Relaxed crystal structures

SrSnO2 (Pmmn), relaxed in r2SCAN+rVV10:
{"group": "Pmmn", "origin": 2, "cell": {"a": 3.695, "b": 6.104, "c": 7.275}, "sites": [["Sr", "2a", 0.25, 0.25, 0.1135], ["Sn", "2a", 0.25, 0.25, 0.6348], ["O", "4e", 0.25, 0.0142, 0.8195]]}

BiSnO2Cl (I4mm), relaxed in r2SCAN+rVV10:
{"group": "I4mm", "cell": {"a": 3.859, "c": 12.493}, "sites": [["Bi", "2a", 0, 0, 0], ["Sn", "2a", 0, 0, 0.3082], ["O", "4b", 0, 0.5, 0.4015], ["Cl", "2a", 0, 0, 0.6185]]}

BaSn2O2(OH)2 (P21/m), relaxed in r2SCAN+rVV10:
{"group": "P2_1/m", "cell": {"a": 7.181, "b": 5.731, "c": 7.514, "beta": 108.46}, "sites": [["Ba", "2e", 0.191, 0.25, 0.4351], ["Sn", "2e", 0.0873, 0.25, 0.8927], ["Sn", "2e", 0.6475, 0.25, 0.1425], ["O", "2e", 0.5289, 0.25, 0.3593], ["O", "2e", 0.7942, 0.25, 0.7081], ["O", "4f", 0.1466, 0.5013, 0.7247], ["H", "2e", 0.6348, 0.25, 0.4805], ["H", "2e", 0.7042, 0.25, 0.7808]]}

SnHPO3 (Cc), relaxed in r2SCAN+rVV10:
{"group": "Cc", "cell": {"a": 7.053, "b": 12.112, "c": 4.649, "beta": 122.48}, "sites": [["Sn", "4a", 0, 0.1333, 0], ["H", "4a", 0.055, 0.44, 0.5662], ["P", "4a", 0.3983, 0.1381, 0.8413], ["O", "4a", 0.0363, 0.2803, 0.2772], ["O", "4a", 0.2231, 0.0745, 0.5239], ["O", "4a", 0.2953, 0.1937, 0.0248]]}

RbLiSnO2 (C2/m), relaxed in r2SCAN+rVV10:
{"group": "C2/m", "cell": {"a": 14.32, "b": 3.36, "c": 9.834, "beta": 129.39}, "sites": [["Rb", "4i", 0.0014, 0, 0.1925], ["Li", "4i", 0.2549, 0, 0.9232], ["Sn", "4i", 0.2993, 0, 0.3407], ["O", "4i", 0.32, 0, 0.7974], ["O", "4i", 0.3276, 0, 0.1638]]}
